Relaxed structures from a DFT study of CH3CHC adsorbed on Al-terminated θ-CuAl2(001)

They can include metastable forms and reference structures, such as a clean host or a free molecule. Learned potentials proposed many of the starting structures, and made any amorphous part.

A slab (Al64C3Cu24H4), relaxed in rev-vdW-DF2 with the first 48 atoms held:
95
Lattice="12.0884 0 0 0 12.0884 0 0 0 25" pbc="T T F"
Al 3.979 0.957 6
Al 10.023 0.957 6
Al 0.957 2.065 6
Al 7.001 2.065 6
Al 5.088 3.979 6
Al 11.132 3.979 6
Al 2.065 5.088 6
Al 8.11 5.088 6
Al 3.979 7.001 6
Al 10.023 7.001 6
Al 0.957 8.11 6
Al 7.001 8.11 6
Al 5.088 10.023 6
Al 11.132 10.023 6
Al 2.065 11.132 6
Al 8.11 11.132 6
Cu 0 0 7.218
Cu 6.044 0 7.218
Cu 3.022 3.022 7.218
Cu 9.066 3.022 7.218
Cu 0 6.044 7.218
Cu 6.044 6.044 7.218
Cu 3.022 9.066 7.218
Cu 9.066 9.066 7.218
Al 2.065 0.957 8.435
Al 8.11 0.957 8.435
Al 5.088 2.065 8.435
Al 11.132 2.065 8.435
Al 0.957 3.979 8.435
Al 7.001 3.979 8.435
Al 3.979 5.088 8.435
Al 10.023 5.088 8.435
Al 2.065 7.001 8.435
Al 8.11 7.001 8.435
Al 5.088 8.11 8.435
Al 11.132 8.11 8.435
Al 0.957 10.023 8.435
Al 7.001 10.023 8.435
Al 3.979 11.132 8.435
Al 10.023 11.132 8.435
Cu 0 0 9.653
Cu 6.044 0 9.653
Cu 3.022 3.022 9.653
Cu 9.066 3.022 9.653
Cu 0 6.044 9.653
Cu 6.044 6.044 9.653
Cu 3.022 9.066 9.653
Cu 9.066 9.066 9.653
Al 3.964 0.94 10.807
Al 10.025 0.956 10.825
Al 0.94 2.068 10.823
Al 6.994 2.075 10.831
Al 5.095 3.97 10.826
Al 11.134 3.967 10.8
Al 2.078 5.108 10.812
Al 8.132 5.123 10.846
Al 3.972 6.997 10.822
Al 0.936 8.113 10.795
Al 7 8.099 10.801
Al 5.096 10 10.824
Al 11.138 10.004 10.789
Al 8.135 11.155 10.805
Al 10.018 7.005 10.861
Al 2.065 11.129 10.852
Cu 3.007 3.032 12.116
Cu 6.05 6.032 12.143
Cu 12.085 6.045 12.094
Cu 9.058 9.075 12.085
Cu 0.01 12.051 12.144
Cu 6.056 12.081 12.119
Cu 9.051 3.036 12.15
Cu 2.978 9.073 12.153
Al 2.103 0.935 13.107
Al 8.177 0.887 13.101
Al 5.064 2.047 13.127
Al 11.16 2.076 13.119
Al 6.907 3.896 13.097
Al 0.91 3.955 13.094
Al 3.918 5.133 13.102
Al 10.027 5.068 13.095
Al 2.046 6.981 13.125
Al 5.079 8.137 13.116
Al 0.733 9.809 13.066
Al 6.967 10.002 13.081
Al 10.027 11.101 13.131
Al 3.958 11.171 13.11
Al 7.857 7.232 13.28
Al 10.928 7.927 13.334
C 9.372 6.497 14.333
C 10.091 7.075 15.367
H 11.024 6.597 15.716
H 8.815 8.779 15.767
C 9.575 8.163 16.273
H 10.382 8.816 16.638
H 9.094 7.707 17.157

A slab (Al64C3Cu24H4), relaxed in rev-vdW-DF2 with the first 48 atoms held:
95
Lattice="12.0884 0 0 0 12.0884 0 0 0 25" pbc="T T F"
Al 3.979 0.957 6
Al 10.023 0.957 6
Al 0.957 2.065 6
Al 7.001 2.065 6
Al 5.088 3.979 6
Al 11.132 3.979 6
Al 2.065 5.088 6
Al 8.11 5.088 6
Al 3.979 7.001 6
Al 10.023 7.001 6
Al 0.957 8.11 6
Al 7.001 8.11 6
Al 5.088 10.023 6
Al 11.132 10.023 6
Al 2.065 11.132 6
Al 8.11 11.132 6
Cu 0 0 7.218
Cu 6.044 0 7.218
Cu 3.022 3.022 7.218
Cu 9.066 3.022 7.218
Cu 0 6.044 7.218
Cu 6.044 6.044 7.218
Cu 3.022 9.066 7.218
Cu 9.066 9.066 7.218
Al 2.065 0.957 8.435
Al 8.11 0.957 8.435
Al 5.088 2.065 8.435
Al 11.132 2.065 8.435
Al 0.957 3.979 8.435
Al 7.001 3.979 8.435
Al 3.979 5.088 8.435
Al 10.023 5.088 8.435
Al 2.065 7.001 8.435
Al 8.11 7.001 8.435
Al 5.088 8.11 8.435
Al 11.132 8.11 8.435
Al 0.957 10.023 8.435
Al 7.001 10.023 8.435
Al 3.979 11.132 8.435
Al 10.023 11.132 8.435
Cu 0 0 9.653
Cu 6.044 0 9.653
Cu 3.022 3.022 9.653
Cu 9.066 3.022 9.653
Cu 0 6.044 9.653
Cu 6.044 6.044 9.653
Cu 3.022 9.066 9.653
Cu 9.066 9.066 9.653
Al 10.004 0.926 10.807
Al 0.969 2.072 10.83
Al 7 2.083 10.784
Al 5.111 3.977 10.791
Al 11.159 3.959 10.767
Al 2.072 5.093 10.825
Al 3.97 6.981 10.815
Al 9.99 6.965 10.846
Al 0.949 8.121 10.814
Al 7.002 8.114 10.806
Al 5.106 10.019 10.819
Al 11.14 10.02 10.822
Al 8.108 11.128 10.831
Al 2.088 11.155 10.805
Al 3.996 0.971 10.872
Al 8.097 5.072 10.874
Cu 6.038 0.038 12.149
Cu 12.082 0.012 12.121
Cu 9.08 2.987 12.072
Cu 6.05 6.037 12.098
Cu 12.056 6.047 12.144
Cu 3.035 9.056 12.112
Cu 3.084 3.017 12.161
Cu 9.072 9.043 12.152
Al 11.241 8.217 13.05
Al 2.095 0.919 13.117
Al 8.118 0.963 13.131
Al 11.165 2.099 13.094
Al 5.386 2.342 13.07
Al 0.961 3.956 13.117
Al 3.968 5.136 13.111
Al 2.087 6.971 13.109
Al 5.117 8.115 13.106
Al 6.959 9.997 13.117
Al 0.998 10.058 13.135
Al 3.946 11.146 13.11
Al 9.972 11.183 13.107
Al 10.166 4.885 13.191
Al 8.087 7.023 13.154
Al 7.294 4.222 13.419
C 8.542 5.505 14.386
C 9.459 5.318 15.417
H 10.291 7.318 15.507
H 9.495 4.34 15.926
C 10.247 6.394 16.108
H 11.272 6.072 16.349
H 9.755 6.651 17.063

A slab (Al64C3Cu24H4), relaxed in rev-vdW-DF2 with the first 48 atoms held:
95
Lattice="12.0884 0 0 0 12.0884 0 0 0 25" pbc="T T F"
Al 3.979 0.957 6
Al 10.023 0.957 6
Al 0.957 2.065 6
Al 7.001 2.065 6
Al 5.088 3.979 6
Al 11.132 3.979 6
Al 2.065 5.088 6
Al 8.11 5.088 6
Al 3.979 7.001 6
Al 10.023 7.001 6
Al 0.957 8.11 6
Al 7.001 8.11 6
Al 5.088 10.023 6
Al 11.132 10.023 6
Al 2.065 11.132 6
Al 8.11 11.132 6
Cu 0 0 7.218
Cu 6.044 0 7.218
Cu 3.022 3.022 7.218
Cu 9.066 3.022 7.218
Cu 0 6.044 7.218
Cu 6.044 6.044 7.218
Cu 3.022 9.066 7.218
Cu 9.066 9.066 7.218
Al 2.065 0.957 8.435
Al 8.11 0.957 8.435
Al 5.088 2.065 8.435
Al 11.132 2.065 8.435
Al 0.957 3.979 8.435
Al 7.001 3.979 8.435
Al 3.979 5.088 8.435
Al 10.023 5.088 8.435
Al 2.065 7.001 8.435
Al 8.11 7.001 8.435
Al 5.088 8.11 8.435
Al 11.132 8.11 8.435
Al 0.957 10.023 8.435
Al 7.001 10.023 8.435
Al 3.979 11.132 8.435
Al 10.023 11.132 8.435
Cu 0 0 9.653
Cu 6.044 0 9.653
Cu 3.022 3.022 9.653
Cu 9.066 3.022 9.653
Cu 0 6.044 9.653
Cu 6.044 6.044 9.653
Cu 3.022 9.066 9.653
Cu 9.066 9.066 9.653
Al 3.949 0.927 10.823
Al 10.008 0.952 10.818
Al 0.941 2.074 10.814
Al 6.989 2.077 10.814
Al 5.099 3.967 10.815
Al 11.147 3.973 10.815
Al 2.079 5.093 10.819
Al 8.137 5.115 10.821
Al 3.974 6.986 10.818
Al 10.036 7.014 10.817
Al 6.996 8.123 10.816
Al 5.097 10.006 10.813
Al 2.048 11.114 10.815
Al 8.115 11.146 10.819
Al 0.94 8.131 10.861
Al 11.153 10.005 10.862
Cu 3.019 3.007 12.126
Cu 9.069 3.038 12.123
Cu 6.059 6.046 12.124
Cu 0.018 6.051 12.12
Cu 3.021 9.049 12.117
Cu 9.075 9.085 12.123
Cu 6.028 12.084 12.124
Cu 12.07 12.085 12.12
Al 2.076 0.924 13.104
Al 8.102 0.964 13.118
Al 5.121 2.098 13.093
Al 11.155 2.103 13.107
Al 0.934 3.949 13.11
Al 6.973 3.95 13.095
Al 3.978 5.088 13.115
Al 10.011 5.126 13.104
Al 2.134 6.935 13.101
Al 8.148 6.988 13.106
Al 5.122 8.131 13.108
Al 6.968 9.998 13.109
Al 3.946 11.142 13.103
Al 9.949 11.209 13.096
Al 11.053 8.032 13.183
Al 1.116 10.183 13.242
C 0.047 9.075 14.475
C 0.051 9.006 15.823
H 10.623 7.48 16.048
H 0.728 9.65 16.41
C 11.288 8.104 16.665
H 11.913 7.44 17.287
H 10.667 8.689 17.365

A slab (Al64C3Cu24H4), relaxed in rev-vdW-DF2 with the first 48 atoms held:
95
Lattice="12.0884 0 0 0 12.0884 0 0 0 25" pbc="T T F"
Al 3.979 0.957 6
Al 10.023 0.957 6
Al 0.957 2.065 6
Al 7.001 2.065 6
Al 5.088 3.979 6
Al 11.132 3.979 6
Al 2.065 5.088 6
Al 8.11 5.088 6
Al 3.979 7.001 6
Al 10.023 7.001 6
Al 0.957 8.11 6
Al 7.001 8.11 6
Al 5.088 10.023 6
Al 11.132 10.023 6
Al 2.065 11.132 6
Al 8.11 11.132 6
Cu 0 0 7.218
Cu 6.044 0 7.218
Cu 3.022 3.022 7.218
Cu 9.066 3.022 7.218
Cu 0 6.044 7.218
Cu 6.044 6.044 7.218
Cu 3.022 9.066 7.218
Cu 9.066 9.066 7.218
Al 2.065 0.957 8.435
Al 8.11 0.957 8.435
Al 5.088 2.065 8.435
Al 11.132 2.065 8.435
Al 0.957 3.979 8.435
Al 7.001 3.979 8.435
Al 3.979 5.088 8.435
Al 10.023 5.088 8.435
Al 2.065 7.001 8.435
Al 8.11 7.001 8.435
Al 5.088 8.11 8.435
Al 11.132 8.11 8.435
Al 0.957 10.023 8.435
Al 7.001 10.023 8.435
Al 3.979 11.132 8.435
Al 10.023 11.132 8.435
Cu 0 0 9.653
Cu 6.044 0 9.653
Cu 3.022 3.022 9.653
Cu 9.066 3.022 9.653
Cu 0 6.044 9.653
Cu 6.044 6.044 9.653
Cu 3.022 9.066 9.653
Cu 9.066 9.066 9.653
Al 10.003 0.926 10.807
Al 0.969 2.072 10.831
Al 6.999 2.085 10.785
Al 5.112 3.978 10.79
Al 11.161 3.959 10.764
Al 2.079 5.094 10.823
Al 3.976 6.983 10.816
Al 9.998 6.962 10.827
Al 0.947 8.119 10.821
Al 6.995 8.122 10.806
Al 5.102 10.024 10.817
Al 11.137 10.015 10.829
Al 8.107 11.13 10.83
Al 2.087 11.154 10.807
Al 3.994 0.971 10.87
Al 8.097 5.066 10.867
Cu 6.034 0.041 12.144
Cu 12.081 0.008 12.123
Cu 9.08 2.992 12.078
Cu 6.061 6.04 12.102
Cu 12.073 6.049 12.139
Cu 3.032 9.057 12.113
Cu 3.086 3.017 12.159
Cu 9.07 9.041 12.155
Al 2.096 0.919 13.118
Al 8.113 0.963 13.126
Al 11.173 2.097 13.085
Al 5.377 2.335 13.072
Al 0.972 3.955 13.115
Al 3.987 5.128 13.116
Al 2.106 6.963 13.105
Al 8.165 6.958 13.084
Al 5.12 8.121 13.106
Al 11.224 8.196 13.077
Al 0.983 10.042 13.126
Al 6.955 10.005 13.117
Al 3.947 11.146 13.112
Al 9.965 11.185 13.104
Al 10.221 4.859 13.203
Al 7.276 4.21 13.432
C 8.572 5.459 14.365
C 9.492 5.311 15.397
H 10.182 6.136 15.647
H 8.971 3.293 15.97
C 9.48 4.178 16.384
H 10.495 3.895 16.701
H 8.929 4.484 17.292
